Relaxed structures: P-421m BaSe3(100) on P4mm BaTiO3(110)

3 cells of BaSe3(100) on 4 of BaTiO3(110), with [001] along [001]; the film is strained by +2.6% and −4.5% in the plane and −0.2% along its normal. The learned potential PET-MAD placed the film on the substrate, for up to three pairs of terminations. DFT then relaxed up to 6 Å on each side of the interface, with the rest of the substrate held and the rest of the film rigid, and the same atoms of each slab alone.

The interface (49 Ba, 84 O, 63 Se and 28 Ti atoms), relaxed in r2SCAN+rVV10:
224
Lattice="4.0379 0 0 0 22.4926 0 0 0 60.48" pbc="T T F"
O 1.973 1.396 7.769
O 1.973 7.019 7.769
O 1.973 12.642 7.769
O 1.973 18.265 7.769
Ba 4.036 5.618 8.79
Ba 4.036 11.241 8.79
Ba 4.036 16.864 8.79
Ba 4.036 22.487 8.79
Ti 2.059 2.592 9.033
O 3.964 2.929 8.952
Ti 2.059 8.215 9.033
O 3.964 8.552 8.952
Ti 2.059 13.838 9.033
O 3.964 14.175 8.952
Ti 2.059 19.462 9.033
O 3.964 19.798 8.952
O 1.956 4.353 10.275
O 1.956 9.976 10.275
O 1.956 15.599 10.275
O 1.956 21.223 10.275
O 1.985 1.456 10.439
O 1.985 7.079 10.439
O 1.985 12.703 10.439
O 1.985 18.326 10.439
Ti 2.103 5.542 11.745
O 3.947 5.612 11.743
Ti 2.103 11.165 11.745
O 3.947 11.236 11.743
Ti 2.103 16.788 11.745
O 3.947 16.859 11.743
Ti 2.103 22.411 11.745
O 3.947 22.482 11.743
Ba 0.016 2.79 11.789
Ba 0.016 8.413 11.789
Ba 0.016 14.036 11.789
Ba 0.016 19.659 11.789
O 1.974 1.406 13.171
O 1.974 4.217 13.171
O 1.974 7.029 13.171
O 1.974 9.841 13.171
O 1.974 12.652 13.171
O 1.974 15.464 13.171
O 1.974 18.275 13.171
O 1.974 21.087 13.171
Ba 0.013 0 14.577
Ti 2.087 2.812 14.577
O 3.953 2.812 14.577
Ba 0.013 5.623 14.577
Ti 2.087 8.435 14.577
O 3.953 8.435 14.577
Ba 0.013 11.246 14.577
Ti 2.087 14.058 14.577
O 3.953 14.058 14.577
Ba 0.013 16.869 14.577
Ti 2.087 19.681 14.577
O 3.953 19.681 14.577
O 1.974 1.406 15.983
O 1.974 4.217 15.983
O 1.974 7.029 15.983
O 1.974 9.841 15.983
O 1.974 12.652 15.983
O 1.974 15.464 15.983
O 1.974 18.275 15.983
O 1.974 21.087 15.983
Ti 2.087 0 17.389
O 3.953 0 17.389
Ba 0.013 2.812 17.389
Ti 2.087 5.623 17.389
O 3.953 5.623 17.389
Ba 0.013 8.435 17.389
Ti 2.087 11.246 17.389
O 3.953 11.246 17.389
Ba 0.013 14.058 17.389
Ti 2.087 16.869 17.389
O 3.953 16.869 17.389
Ba 0.013 19.681 17.389
O 1.974 1.406 18.794
O 1.974 4.217 18.794
O 1.974 7.029 18.794
O 1.974 9.841 18.794
O 1.974 12.652 18.794
O 1.974 15.464 18.794
O 1.974 18.275 18.794
O 1.974 21.087 18.794
Ba 0.013 0 20.2
Ti 2.087 2.812 20.2
O 3.953 2.812 20.2
Ba 0.013 5.623 20.2
Ti 2.087 8.435 20.2
O 3.953 8.435 20.2
Ba 0.013 11.246 20.2
Ti 2.087 14.058 20.2
O 3.953 14.058 20.2
Ba 0.013 16.869 20.2
Ti 2.087 19.681 20.2
O 3.953 19.681 20.2
O 1.973 1.45 21.599
O 1.973 4.239 21.609
O 1.97 7.065 21.608
O 1.968 9.848 21.642
O 1.967 12.659 21.636
O 1.973 15.445 21.594
O 1.978 18.257 21.561
O 1.98 21.089 21.612
O 3.963 0.025 23.019
Ti 2.078 5.539 22.985
O 3.957 5.64 22.998
Ba 0.004 8.442 22.969
Ti 2.077 11.288 23.039
O 3.932 11.256 23.042
Ba 0.014 14.069 23.015
Ti 2.112 16.908 22.968
O 3.956 16.852 22.996
Ba 0.009 19.693 23.013
Ti 2.09 22.451 23.035
Ba 0.008 2.776 23.062
O 1.997 18.288 24.26
O 1.974 4.309 24.413
O 1.984 15.48 24.424
O 2.001 21.196 24.419
O 1.976 1.422 24.453
O 1.968 6.99 24.49
O 1.936 9.935 24.542
O 1.951 12.612 24.482
Ba 0.006 5.569 25.689
Ti 2.072 8.384 25.699
O 3.931 8.492 25.714
O 0.026 19.683 25.703
Ba 4.001 11.27 25.818
O 3.959 14.017 25.825
Ti 2.085 14.227 25.786
Ti 1.934 19.467 25.825
Ba 0.004 22.397 25.828
O 3.946 2.826 25.864
Ba 4.02 16.893 25.936
Ti 2.08 2.567 25.97
O 1.983 18.133 26.887
O 1.968 1.324 27.218
O 1.923 15.282 27.241
O 1.889 7.968 27.44
Se 1.979 4.693 28
Se 1.94 12.476 28.172
Se 2.142 20.804 28.185
Ba 3.906 7.668 29.069
Ba 3.936 15.001 29.102
Se 3.448 19.137 29.369
Se 3.429 11.084 29.458
Ba 0.063 0.502 29.569
Se 3.476 3.76 29.568
Se 2.042 17.581 30.489
Se 1.958 9.789 30.799
Se 2.065 2.534 31.03
Se 1.938 6.27 31.608
Se 1.897 13.805 31.583
Se 1.987 21.305 31.67
Ba 3.996 18.911 32.941
Se 0.612 7.69 32.999
Ba 3.957 11.438 33
Se 0.59 15.229 32.996
Se 0.603 0.18 33.059
Ba 4.004 4.04 33.137
Se 1.94 1.622 34.407
Se 1.94 9.12 34.407
Se 1.94 16.617 34.407
Se 2 5.369 35.298
Se 2 12.867 35.298
Se 2 20.364 35.298
Ba 3.993 0.177 36.674
Se 3.323 3.926 36.681
Ba 3.993 7.675 36.674
Se 3.323 11.423 36.681
Ba 3.993 15.172 36.674
Se 3.323 18.921 36.681
Se 1.996 2.477 38.053
Se 1.996 9.975 38.053
Se 1.996 17.472 38.053
Se 1.943 6.226 38.946
Se 1.943 13.724 38.946
Se 1.943 21.221 38.946
Se 0.618 0.179 40.32
Ba 3.981 3.921 40.327
Se 0.618 7.677 40.32
Ba 3.981 11.418 40.327
Se 0.618 15.174 40.32
Ba 3.981 18.916 40.327
Se 1.94 1.622 41.703
Se 1.94 9.12 41.703
Se 1.94 16.617 41.703
Se 2 5.369 42.594
Se 2 12.867 42.594
Se 2 20.364 42.594
Ba 3.993 0.177 43.97
Se 3.323 3.926 43.977
Ba 3.993 7.675 43.97
Se 3.323 11.423 43.977
Ba 3.993 15.172 43.97
Se 3.323 18.921 43.977
Se 1.996 2.477 45.349
Se 1.996 9.975 45.349
Se 1.996 17.472 45.349
Se 1.943 6.226 46.242
Se 1.943 13.724 46.242
Se 1.943 21.221 46.242
Se 0.596 0.181 47.558
Se 0.596 7.679 47.558
Se 0.596 15.176 47.558
Ba 3.971 3.958 47.657
Ba 3.971 11.455 47.657
Ba 3.971 18.953 47.657
Se 1.928 1.623 48.934
Se 1.928 9.121 48.934
Se 1.928 16.619 48.934
Se 1.988 5.182 50.087
Se 1.988 12.68 50.087
Se 1.988 20.177 50.087
Ba 3.965 0.211 51.018
Ba 3.965 7.708 51.018
Ba 3.965 15.206 51.018
Se 3.317 3.642 51.462
Se 3.317 11.14 51.462
Se 3.317 18.637 51.462
Se 1.947 2.204 52.736
Se 1.947 9.701 52.736
Se 1.947 17.199 52.736

The strained slab of P-421m BaSe3(100) alone (21 Ba and 63 Se atoms), relaxed in r2SCAN+rVV10:
84
Lattice="4.0379 0 0 0 22.4926 0 0 0 38.4" pbc="T T F"
Se 1.95 5.645 6.812
Se 1.95 13.14 6.813
Se 1.95 20.639 6.814
Se 3.353 4.231 8.086
Se 3.353 11.726 8.088
Se 3.353 19.225 8.088
Ba 3.967 0.163 8.498
Ba 3.966 7.659 8.497
Ba 3.966 15.156 8.497
Se 1.997 2.698 9.44
Se 1.997 10.194 9.441
Se 1.997 17.692 9.44
Se 1.929 6.266 10.599
Se 1.929 13.763 10.6
Se 1.929 21.261 10.599
Ba 3.976 3.906 11.854
Ba 3.975 11.404 11.854
Ba 3.975 18.901 11.854
Se 0.58 0.201 11.962
Se 0.579 7.699 11.963
Se 0.579 15.196 11.963
Se 1.946 1.631 13.282
Se 1.946 9.129 13.282
Se 1.946 16.627 13.282
Se 2.006 5.378 14.173
Se 2.006 12.876 14.173
Se 2.006 20.373 14.173
Ba 3.998 0.187 15.549
Ba 3.998 7.684 15.549
Ba 3.998 15.182 15.549
Se 3.329 3.935 15.556
Se 3.329 11.433 15.556
Se 3.329 18.93 15.556
Se 2.002 2.486 16.928
Se 2.002 9.984 16.928
Se 2.002 17.481 16.928
Se 1.948 6.236 17.821
Se 1.948 13.733 17.821
Se 1.948 21.23 17.821
Se 0.623 0.189 19.194
Ba 3.987 3.93 19.202
Se 0.623 7.686 19.194
Ba 3.987 11.428 19.202
Se 0.623 15.184 19.194
Ba 3.987 18.925 19.202
Se 1.946 1.631 20.578
Se 1.946 9.129 20.578
Se 1.946 16.627 20.578
Se 2.006 5.378 21.469
Se 2.006 12.876 21.469
Se 2.006 20.373 21.469
Ba 3.998 0.187 22.845
Ba 3.998 7.684 22.845
Ba 3.998 15.182 22.845
Se 3.329 3.935 22.852
Se 3.329 11.433 22.852
Se 3.329 18.93 22.852
Se 2.002 2.486 24.224
Se 2.002 9.984 24.224
Se 2.002 17.481 24.224
Se 1.948 6.236 25.117
Se 1.948 13.733 25.117
Se 1.948 21.23 25.117
Se 0.601 0.19 26.433
Se 0.601 7.688 26.433
Se 0.601 15.185 26.433
Ba 3.976 3.967 26.532
Ba 3.976 11.465 26.532
Ba 3.976 18.962 26.532
Se 1.934 1.633 27.809
Se 1.934 9.13 27.809
Se 1.934 16.628 27.809
Se 1.993 5.192 28.962
Se 1.993 12.689 28.962
Se 1.993 20.187 28.962
Ba 3.97 0.22 29.893
Ba 3.97 7.718 29.893
Ba 3.97 15.215 29.893
Se 3.323 3.652 30.337
Se 3.323 11.149 30.337
Se 3.323 18.647 30.337
Se 1.952 2.213 31.611
Se 1.952 9.71 31.611
Se 1.952 17.208 31.611
